Relaxed structures from a DFT study of these cases:
- bulk wurtzite ZnO; stress-free
- bulk fcc Rh; stress-free
- a shorted capacitor of wurtzite ZnO (0001) between Rh(111) electrodes; 8 cation planes thick, fcc Rh strained to fit the film, abrupt single-domain model

They can include metastable forms, forms that only their symmetry keeps from distorting, and reference structures, such as a clean host or a free molecule. Many lattices were held, and may come from another functional. Learned potentials proposed many of the starting structures, and made any amorphous part.

A periodic stack of film and electrode (24 O, 20 Rh and 24 Zn atoms), relaxed in r2SCAN+rVV10 with its third lattice vector free:
68
Lattice="0 5.5898 0 -4.8409 2.7949 0 0.0151 0.9274 31.7486" pbc="T T T"
Zn -0.003 0.029 0.045
Zn -1.618 2.82 0.07
O -3.236 5.605 1.883
O -1.623 2.81 2.026
O -0.009 5.606 2.008
Zn -3.241 3.766 2.612
Zn -4.826 6.528 2.61
Zn -1.643 6.522 2.612
O -3.244 3.746 4.576
O -0.005 3.729 4.575
O -1.638 6.522 4.577
Zn -1.63 2.802 5.2
Zn -3.244 5.596 5.244
Zn -0.016 5.596 5.206
O -1.625 2.81 7.171
O -3.239 5.602 7.201
O -0.01 5.602 7.175
Zn -3.238 3.734 7.824
Zn -0.016 3.743 7.825
Zn -1.619 6.539 7.817
O -3.235 3.734 9.79
O -0.009 3.737 9.79
O -1.62 6.532 9.781
Zn -1.621 2.8 10.427
Zn -3.231 5.601 10.421
Zn -0.011 5.602 10.426
O -1.621 2.79 12.391
O -3.227 5.597 12.386
O -0.014 5.598 12.39
Zn -3.234 3.731 13.013
Zn -0.005 3.73 13.012
Zn -1.621 6.524 13.055
O -3.239 3.73 14.973
O -0.01 3.73 14.973
O -1.627 6.523 15.025
Zn -1.624 2.821 15.626
Zn -3.26 5.58 15.633
Zn 0.007 5.582 15.63
O -1.623 2.827 17.588
O -3.267 5.573 17.595
O -4.824 8.371 17.592
Zn -1.626 6.523 18.126
Zn -3.234 3.722 18.384
Zn -0.011 3.728 18.384
Rh -1.573 3.71 20.599
Rh -3.988 5.111 20.596
Rh -3.998 7.893 20.596
Rh -1.582 6.516 20.67
Rh -0.748 2.326 22.719
Rh -3.192 3.709 22.713
Rh -0.773 5.094 22.713
Rh -3.204 6.52 22.732
Rh -2.377 2.323 24.847
Rh -4.813 3.702 24.846
Rh -2.396 5.117 24.845
Rh -4.812 6.509 24.861
Rh -1.581 3.729 27.015
Rh -4.075 5.12 26.996
Rh -1.558 6.445 26.992
Rh -3.943 7.952 27.003
Rh -3.191 6.492 28.982
Rh -0.9 2.261 29.106
Rh -3.206 3.846 29.11
Rh -0.647 5.061 29.114
O -1.551 1.919 31.139
O -3.208 4.616 31.135
O -0.046 4.705 31.149
Zn -3.216 6.544 31.655
